Relaxed surfaces of HgCd4Te5 (I-4)

Miller indices refer to the conventional cell with roughly a = 10.3 Å, c = 6.5 Å. A slab's termination, or an adsorbate's site, needn't be the most stable one. Unless it was free, the lattice is the bulk crystal's, which may come from another functional.

A (120) slab (20 Cd, 5 Hg and 25 Te atoms), relaxed in r2SCAN+rVV10:
50
Lattice="6.5236 0 0 0 23.0531 0 0 0 23.6128" pbc="T T F"
Te 1.611 0 6.95
Te 1.575 4.608 6.986
Te 1.572 9.212 6.973
Te 1.586 13.827 6.965
Te 1.574 18.461 6.976
Cd 2.899 2.314 7.782
Cd 2.88 6.913 7.789
Cd 2.88 11.515 7.775
Hg 2.863 16.146 7.773
Cd 2.911 20.745 7.786
Hg 0.25 0 9.384
Cd 0.155 4.6 9.406
Cd 0.164 9.216 9.398
Cd 0.154 13.837 9.38
Cd 0.163 18.457 9.404
Te 5.042 2.284 9.534
Te 5.035 6.912 9.527
Te 5.034 11.524 9.513
Te 5.035 16.147 9.509
Te 5.043 20.768 9.544
Te 1.722 -0.001 11.839
Cd 3.383 2.302 11.812
Te 1.706 4.596 11.808
Hg 3.348 6.916 11.806
Te 1.706 9.236 11.805
Cd 3.383 11.53 11.801
Te 1.722 13.832 11.774
Cd 3.378 16.138 11.789
Te 1.717 18.443 11.806
Cd 3.378 20.747 11.824
Te 5.034 2.308 14.1
Te 5.035 6.92 14.086
Te 5.042 11.547 14.079
Te 5.043 16.117 14.068
Te 5.035 20.738 14.104
Cd 0.164 4.616 14.215
Cd 0.155 9.232 14.207
Hg 0.25 13.832 14.229
Cd 0.163 18.428 14.209
Cd 0.154 23.048 14.233
Cd 2.88 2.317 15.838
Cd 2.88 6.919 15.824
Cd 2.899 11.518 15.831
Cd 2.911 16.14 15.827
Hg 2.863 20.739 15.84
Te 1.586 0.005 16.648
Te 1.572 4.62 16.64
Te 1.575 9.224 16.627
Te 1.574 18.424 16.636
Te 1.611 13.832 16.663

A (312) slab (20 Cd, 5 Hg and 25 Te atoms), relaxed in r2SCAN+rVV10 with the first 10 atoms held:
50
Lattice="7.9865 0 0 2.6578 18.8259 0 0 0 23.6139" pbc="T T F"
Hg 0 0 11.807
Te 7.987 2.831 11.807
Cd 5.325 3.763 11.806
Te 5.319 6.586 11.812
Cd 2.66 7.532 11.809
Te 2.656 10.353 11.802
Cd 7.983 11.297 11.809
Te 7.983 14.119 11.807
Cd 5.322 15.059 11.805
Te 5.326 17.882 11.808
Te 5.416 6.659 6.94
Te 8.112 2.907 6.983
Te 2.78 10.437 6.983
Te 8.106 14.191 6.98
Te 5.427 17.975 6.985
Cd 0.373 0.273 7.798
Cd 5.71 4.028 7.769
Cd 3.026 7.799 7.778
Cd 8.365 11.554 7.789
Hg 5.722 15.341 7.784
Cd 1.274 3.732 9.406
Hg 6.543 7.451 9.367
Cd 3.948 11.257 9.4
Cd 9.259 15.011 9.405
Cd 6.586 18.79 9.407
Te 3.957 2.803 9.527
Te 1.281 6.566 9.537
Te 6.617 10.311 9.539
Te 3.956 14.093 9.533
Te 9.261 17.847 9.53
Te 3.956 2.795 14.076
Te 1.287 6.559 14.081
Te 6.604 10.338 14.083
Te 3.958 14.081 14.081
Te 9.263 17.845 14.082
Cd 1.276 3.72 14.211
Cd 6.598 7.506 14.204
Hg 3.876 11.221 14.246
Cd 9.268 15.007 14.208
Cd 6.588 18.787 14.216
Cd 0.38 0.258 15.817
Hg 5.724 4.044 15.822
Cd 3.034 7.791 15.837
Cd 8.349 11.568 15.843
Cd 5.706 15.326 15.83
Te 8.106 2.894 16.63
Te 5.44 6.678 16.626
Te 8.107 14.206 16.636
Te 5.432 17.962 16.634
Te 2.753 10.422 16.673

A (130) slab (32 Cd, 8 Hg and 40 Te atoms), relaxed in r2SCAN+rVV10 with the first 30 atoms held:
80
Lattice="13.0472 0 0 3.2618 16.301 0 0 0 27.4208" pbc="T T F"
Cd 6.526 4.565 11.429
Cd 13.05 4.565 11.429
Te 4.896 6.847 11.749
Te 11.42 6.847 11.749
Cd 6.521 9.128 12.081
Cd 13.045 9.128 12.081
Te 4.893 11.411 12.407
Te 11.416 11.411 12.407
Cd 6.521 13.693 12.732
Cd 13.045 13.693 12.732
Te 4.896 15.975 13.064
Te 11.42 15.975 13.064
Cd 3.264 1.956 13.384
Cd 9.788 1.956 13.384
Te 1.628 4.232 13.71
Te 8.151 4.232 13.71
Hg 3.262 6.52 14.037
Hg 9.785 6.52 14.037
Te 8.151 8.808 14.363
Te 14.675 8.808 14.363
Cd 3.264 11.085 14.689
Cd 9.788 11.085 14.689
Te 8.158 13.367 15.009
Te 14.681 13.367 15.009
Cd 3.259 15.649 15.341
Cd 9.783 15.649 15.341
Te 4.893 1.63 15.667
Te 11.416 1.63 15.667
Cd 6.521 3.913 15.993
Cd 13.045 3.913 15.993
Te 11.646 7.091 7.066
Te 11.081 12.223 7.647
Hg 11.825 9.632 7.687
Te 4.672 12.155 7.705
Te 8.014 0.25 8.217
Te 1.462 0.421 8.25
Hg 6.553 10.572 8.637
Cd 12.628 14.21 8.825
Cd 5.997 14.37 8.817
Te 1.402 4.836 8.982
Te 7.902 4.829 8.984
Cd 10.059 6.574 9.228
Cd 9.231 2.461 9.368
Cd 2.808 2.535 9.475
Te 14.49 9.46 9.662
Te 8.393 9.188 9.926
Cd 2.682 7.015 10.044
Cd 3.194 11.566 10.133
Cd 9.821 11.673 10.101
Te 8.172 13.982 10.485
Te 14.772 13.99 10.523
Hg 9.955 16.265 10.649
Hg 0.113 0.062 10.675
Te 11.403 2.261 11.103
Te 4.963 2.205 11.16
Te 4.918 6.228 16.29
Te 11.435 6.243 16.313
Cd 6.588 8.482 16.721
Cd 13.086 8.525 16.729
Te 4.927 10.785 16.94
Te 11.456 10.868 16.95
Hg 6.556 13.098 17.338
Cd 2.718 1.593 17.404
Hg 13.216 13.192 17.416
Te 11.63 15.596 17.491
Te 4.856 15.337 17.675
Cd 9.249 5.938 18.003
Cd 2.728 6.001 17.972
Cd 10.093 1.845 18.226
Te 7.916 3.588 18.413
Te 1.342 3.675 18.484
Cd 9.294 10.387 18.606
Cd 2.758 10.558 18.654
Cd 9.867 14.116 18.785
Te 14.502 8.175 19.124
Te 7.936 8.09 19.152
Cd 15.615 15.234 19.426
Te 7.967 12.583 19.785
Te 14.508 12.705 19.821
Te 11.497 1.239 20.451

A (211) slab (12 Cd, 3 Hg and 15 Te atoms), relaxed in r2SCAN+rVV10 with the first 10 atoms held:
30
Lattice="7.9865 0 0 3.99 11.5294 0 0 0 25.1091" pbc="T T F"
Hg 5.322 4.613 10.955
Te 7.991 3.689 11.145
Cd 7.986 0.922 11.706
Te 2.661 0.002 11.896
Cd 6.65 8.766 12.463
Te 9.311 7.84 12.644
Cd 9.314 5.077 13.216
Te 3.987 4.151 13.408
Cd 3.993 1.384 13.966
Te 6.654 0.47 14.154
Te 6.868 10.715 7.147
Te 9.543 7.007 7.839
Hg 4.498 10.949 8.248
Cd 7.178 8.233 8.461
Te 4.184 3.42 8.619
Cd 1.763 4.601 9.21
Cd 3.727 0.819 9.402
Te 10.371 11.062 9.813
Cd 10.566 8.192 10.181
Te 5.324 7.434 10.337
Te 5.276 8.155 14.821
Hg 10.637 9.214 14.912
Cd 8.507 1.953 15.643
Te 7.959 4.674 15.646
Cd 5.177 5.376 15.75
Cd 6.985 9.794 16.251
Te 2.911 1.01 16.546
Cd 9.87 6.159 17.183
Te 9.369 8.892 17.342
Te 4.028 4.87 18.127

A (110) slab (16 Cd, 4 Hg and 20 Te atoms), relaxed in r2SCAN+rVV10:
40
Lattice="6.5236 0 0 0 14.5801 0 0 0 28.9601" pbc="T T F"
Te 1.326 5.106 7.5
Te 4.73 12.238 7.816
Hg 0.06 13.982 8.472
Cd 3.089 3.939 9.033
Te 4.659 7.882 9.09
Cd 6.044 10.21 9.297
Te 1.964 0.933 9.466
Cd 0.111 5.989 9.798
Cd 3.32 13.096 10.166
Te 5.058 3.699 10.888
Te 1.697 10.886 10.891
Cd 3.385 8.577 11.456
Cd 0.082 1.392 11.578
Te 1.62 6.516 12.198
Te 4.964 13.817 12.347
Cd 3.298 4.385 12.991
Cd 0.101 11.649 13.105
Te 4.943 9.45 13.673
Te 1.657 2.207 13.764
Hg 0.045 7.241 14.414
Hg 3.307 0.049 14.546
Te 4.918 5.083 15.196
Te 1.681 12.42 15.287
Cd 3.363 10.221 15.855
Cd 0.036 2.905 15.969
Te 1.702 8.053 16.614
Te 4.882 0.774 16.762
Cd 3.344 5.898 17.383
Cd 0.123 13.293 17.504
Te 1.796 3.591 18.072
Te 4.959 10.984 18.069
Cd 0.058 8.774 18.794
Cd 3.373 1.301 19.162
Te 5.226 6.357 19.494
Cd 2.783 11.66 19.663
Cd 6.351 3.351 19.927
Te 1.397 13.988 19.87
Hg 3.322 7.888 20.489
Te 1.468 9.632 21.144
Te 4.587 2.184 21.46

A (130) slab (32 Cd, 8 Hg and 40 Te atoms), relaxed in r2SCAN+rVV10 with the first 30 atoms held:
80
Lattice="13.0472 0 0 3.2618 16.301 0 0 0 27.4208" pbc="T T F"
Te 8.158 13.367 11.422
Te 14.681 13.367 11.422
Cd 3.259 15.649 11.755
Cd 9.783 15.649 11.755
Te 4.893 1.63 12.08
Te 11.416 1.63 12.08
Cd 6.521 3.913 12.406
Cd 13.045 3.913 12.406
Te 4.896 6.194 12.738
Te 11.42 6.194 12.738
Cd 6.526 8.476 13.058
Cd 13.05 8.476 13.058
Te 4.889 10.753 13.384
Te 11.413 10.753 13.384
Hg 6.524 13.041 13.71
Hg 13.047 13.041 13.71
Te 4.889 15.329 14.037
Te 11.413 15.329 14.037
Cd 3.264 1.304 14.363
Cd 9.788 1.304 14.363
Te 1.634 3.587 14.683
Te 8.158 3.587 14.683
Cd 3.259 5.868 15.015
Cd 9.783 5.868 15.015
Te 1.631 8.151 15.341
Te 8.154 8.151 15.341
Cd 3.259 10.433 15.666
Cd 9.783 10.433 15.666
Te 8.158 12.715 15.998
Te 14.681 12.715 15.998
Te 4.929 2.148 7.204
Te 11.142 2.387 7.428
Te 4.721 6.834 7.904
Te 11.242 6.933 7.949
Hg 13.032 0.809 8.325
Cd 5.984 4.374 8.28
Cd 12.545 4.586 8.512
Te 4.581 11.242 8.547
Te 11.255 11.414 8.622
Cd 6.039 8.924 9.1
Cd 12.588 9.052 9.134
Te 11.135 15.973 9.297
Cd 3.659 1.999 9.562
Cd 6.082 13.175 9.634
Cd 12.473 13.632 9.737
Te 5.185 15.891 9.657
Cd 9.611 1.78 9.85
Te 1.679 4.098 10.145
Te 8.136 4.219 10.12
Hg 3.407 6.379 10.311
Hg 9.868 6.448 10.351
Te 14.738 8.698 10.825
Te 8.195 8.778 10.814
Cd 9.844 11.084 11.018
Cd 3.254 11.046 11.054
Cd 3.268 15.02 16.369
Cd 9.834 15.011 16.403
Te 4.942 1.037 16.604
Te 11.465 1.043 16.599
Hg 6.665 3.347 17.113
Hg 13.127 3.384 17.062
Te 11.378 5.582 17.316
Te 4.951 5.656 17.266
Cd 12.872 8.013 17.571
Cd 12.467 12.459 17.68
Te 5.2 10.185 17.754
Cd 6.085 12.899 17.789
Cd 6.925 7.755 17.857
Te 11.131 10.116 18.123
Cd 9.306 0.737 18.3
Cd 2.79 0.837 18.305
Te 11.241 14.666 18.796
Cd 2.769 5.253 18.914
Te 4.59 14.835 18.881
Hg 3.251 9.003 19.097
Cd 9.216 5.34 19.15
Te 1.432 2.926 19.491
Te 8.003 2.855 19.495
Te 14.403 7.437 20.002
Te 8.176 7.577 20.221

A (130) slab (32 Cd, 8 Hg and 40 Te atoms), relaxed in r2SCAN+rVV10:
80
Lattice="6.5236 0 0 0 32.6021 0 0 0 27.4208" pbc="T T F"
Te 1.778 18.361 7.307
Te 4.808 2.365 7.419
Te 4.879 6.931 7.848
Te 1.474 23.131 7.877
Cd 2.711 20.652 8.328
Hg 0.105 0.756 8.443
Cd 6.137 4.608 8.531
Te 4.872 11.469 8.472
Te 1.428 27.56 8.646
Cd 6.162 9.135 9.031
Te 4.67 16.012 9.057
Cd 2.814 25.124 9.152
Cd 0.018 18.132 9.362
Cd 6.105 13.763 9.582
Te 1.999 32.074 9.763
Cd 3.416 1.961 9.892
Cd 3.084 29.201 9.909
Te 4.89 20.426 10.118
Te 1.773 4.241 10.223
Hg 3.427 6.639 10.209
Hg 0.122 22.583 10.255
Te 1.768 8.837 10.784
Cd 3.393 11.209 10.821
Te 4.958 24.986 10.867
Cd 0.071 27.242 11.126
Te 1.8 13.483 11.264
Cd 3.4 15.954 11.506
Te 5.074 29.642 11.672
Te 1.548 18.001 11.905
Cd 0.166 31.968 12.017
Te 5.061 1.671 12.152
Cd 3.264 20.209 12.416
Cd 0.156 3.97 12.56
Te 5.014 6.235 12.606
Te 1.609 22.5 12.698
Cd 0.084 8.552 13.046
Te 5.025 10.861 13.173
Cd 3.349 24.667 13.174
Hg 0.089 13.319 13.445
Te 1.622 26.95 13.482
Te 4.883 15.433 13.939
Hg 3.35 29.063 13.976
Cd 0.088 17.716 14.247
Te 1.764 31.522 14.248
Cd 3.346 1.229 14.375
Te 4.87 19.883 14.723
Te 1.752 3.546 14.815
Cd 3.418 5.811 14.861
Cd 0.002 22.174 15.005
Te 1.799 8.109 15.269
Cd 3.428 10.415 15.404
Te 4.81 24.381 15.516
Te 1.812 12.74 15.749
Cd 0.138 26.429 15.915
Te 5.062 28.899 16.157
Cd 3.333 15.141 16.295
Te 5.03 0.943 16.636
Te 1.696 17.397 16.554
Cd 0.132 31.173 16.599
Hg 0.165 3.141 17.212
Te 5.034 5.539 17.197
Hg 3.383 19.8 17.166
Te 1.628 21.957 17.303
Cd 0.154 7.82 17.529
Cd 6.346 13.182 17.512
Te 5.261 10.309 17.658
Cd 2.843 28.62 17.839
Cd 3.28 24.251 18.059
Cd 6.075 17.258 18.269
Cd 2.901 0.645 18.39
Te 1.408 26.371 18.364
Te 4.69 14.822 18.775
Cd 2.876 5.172 18.89
Te 1.61 30.913 18.949
Hg 3.367 9.024 18.978
Cd 5.972 21.73 19.093
Te 4.735 19.251 19.544
Te 1.617 2.85 19.573
Te 1.546 7.416 20.001
Te 5.04 24.022 20.113

A (120) slab (32 Cd, 8 Hg and 40 Te atoms), relaxed in r2SCAN+rVV10 with the first 20 atoms held:
80
Lattice="6.5236 0 0 0 23.0531 0 0 0 30.5288" pbc="T T F"
Cd 6.521 0 14.112
Te 4.893 2.305 14.112
Cd 6.521 4.611 14.111
Te 4.896 6.916 14.118
Cd 0.003 9.221 14.111
Te 4.889 11.521 14.112
Hg 0 13.832 14.112
Te 4.889 16.143 14.111
Cd 0.003 18.443 14.112
Te 4.896 20.747 14.106
Te 1.628 0.006 16.417
Cd 3.264 2.306 16.417
Te 1.634 4.61 16.411
Cd 3.259 6.916 16.417
Te 1.631 9.221 16.417
Cd 3.259 11.527 16.417
Te 1.634 13.832 16.423
Cd 3.264 16.137 16.417
Te 1.628 18.437 16.418
Hg 3.262 20.748 16.417
Te 1.5 0.002 6.93
Te 1.469 4.613 6.975
Te 1.471 9.221 6.976
Te 1.471 13.83 6.971
Te 1.474 18.453 6.979
Cd 2.774 2.314 7.798
Cd 2.761 6.917 7.814
Cd 2.761 11.526 7.81
Hg 2.75 16.14 7.816
Cd 2.781 20.75 7.807
Hg 0.096 0.004 9.332
Cd 0.011 4.605 9.365
Cd 0.018 9.221 9.369
Cd 0.016 13.837 9.363
Cd 0.016 18.453 9.371
Te 4.907 2.292 9.561
Te 4.904 6.916 9.564
Te 4.902 11.529 9.566
Te 4.905 16.143 9.567
Te 4.912 20.766 9.568
Te 1.594 0.002 11.777
Cd 3.234 2.306 11.844
Te 1.579 4.599 11.764
Te 1.582 9.231 11.768
Te 1.588 13.835 11.759
Cd 3.223 16.138 11.846
Te 1.588 18.444 11.766
Cd 3.225 20.747 11.846
Hg 3.208 6.913 11.859
Cd 3.224 11.532 11.851
Hg 6.47 4.614 18.67
Cd 6.495 9.22 18.685
Cd 6.487 13.833 18.683
Cd 6.485 18.441 18.682
Cd 6.486 23.047 18.678
Te 4.844 2.296 18.761
Te 4.841 6.928 18.764
Te 4.856 11.525 18.751
Te 4.85 16.135 18.763
Te 4.85 20.745 18.77
Te 1.643 4.611 20.965
Te 1.645 9.235 20.968
Te 1.65 13.813 20.961
Te 1.643 18.436 20.962
Te 1.64 23.051 20.963
Cd 3.28 2.306 21.16
Cd 3.273 6.921 21.164
Hg 3.358 11.522 21.196
Cd 3.278 16.127 21.157
Cd 3.278 20.742 21.166
Cd 6.023 0.001 22.719
Cd 6.023 4.61 22.715
Cd 6.036 9.212 22.731
Cd 6.043 13.83 22.721
Hg 6.012 18.44 22.713
Te 4.732 2.306 23.553
Te 4.731 6.914 23.553
Te 4.761 11.524 23.598
Te 4.736 16.127 23.55
Te 4.733 20.749 23.557

A (312) slab (32 Cd, 8 Hg and 40 Te atoms), relaxed in r2SCAN+rVV10 with the first 20 atoms held:
80
Lattice="7.9865 0 0 2.6578 18.8259 0 0 0 30.5316" pbc="T T F"
Cd 3.992 0.003 14.115
Te 3.988 2.823 14.108
Cd 1.328 3.767 14.115
Te 1.329 6.59 14.113
Cd 6.654 7.53 14.111
Te 6.659 10.353 14.114
Hg 3.99 11.296 14.113
Te 3.99 14.127 14.113
Cd 9.315 15.06 14.112
Te 9.309 17.883 14.118
Cd 0 0.001 16.417
Te 7.991 2.823 16.42
Hg 5.322 3.767 16.419
Te 5.322 6.598 16.419
Cd 2.66 7.53 16.417
Te 2.655 10.353 16.424
Cd 7.982 11.299 16.421
Te 7.978 14.12 16.413
Cd 5.318 15.064 16.421
Te 5.319 17.886 16.419
Te 5.426 6.668 6.936
Te 8.119 2.912 6.98
Te 2.792 10.448 6.969
Te 8.109 14.199 6.98
Te 5.442 17.983 6.98
Cd 0.399 0.286 7.824
Cd 5.733 4.048 7.799
Cd 3.05 7.821 7.8
Cd 8.39 11.569 7.813
Hg 5.736 15.357 7.817
Hg 6.586 7.486 9.333
Cd 1.314 3.762 9.372
Cd 3.981 11.283 9.364
Cd 9.292 15.042 9.374
Cd 6.63 18.816 9.375
Te 3.985 2.823 9.562
Te 1.31 6.589 9.563
Te 6.644 10.335 9.566
Te 3.978 14.111 9.568
Te 9.295 17.871 9.567
Te 8.019 2.86 11.768
Cd 5.351 3.788 11.85
Te 5.347 6.613 11.775
Cd 2.681 7.556 11.847
Te 2.692 10.379 11.759
Cd 8.01 11.312 11.847
Te 8.016 14.138 11.769
Cd 5.352 15.077 11.845
Te 5.362 17.905 11.77
Hg 0.041 0.03 11.858
Cd 4.022 0.021 18.683
Cd 1.356 3.789 18.684
Cd 6.675 7.552 18.688
Cd 4.017 11.31 18.687
Hg 9.358 15.092 18.671
Te 4.02 2.847 18.769
Te 1.355 6.612 18.757
Te 6.686 10.378 18.764
Te 4.033 14.137 18.767
Te 9.348 17.921 18.765
Te 7.973 2.821 20.97
Te 5.304 6.589 20.971
Te 2.65 10.338 20.97
Te 7.968 14.108 20.963
Te 5.308 17.876 20.961
Cd 5.303 3.762 21.154
Hg 2.594 7.488 21.197
Cd 7.969 11.279 21.159
Cd 5.301 15.047 21.17
Cd 10.628 18.815 21.165
Hg 4.41 0.291 22.712
Cd 1.732 4.048 22.729
Cd 7.046 7.822 22.731
Cd 4.396 11.579 22.723
Cd 9.716 15.343 22.712
Te 4.121 2.918 23.551
Te 1.437 6.668 23.595
Te 6.784 10.449 23.558
Te 4.11 14.206 23.558
Te 9.443 17.969 23.554
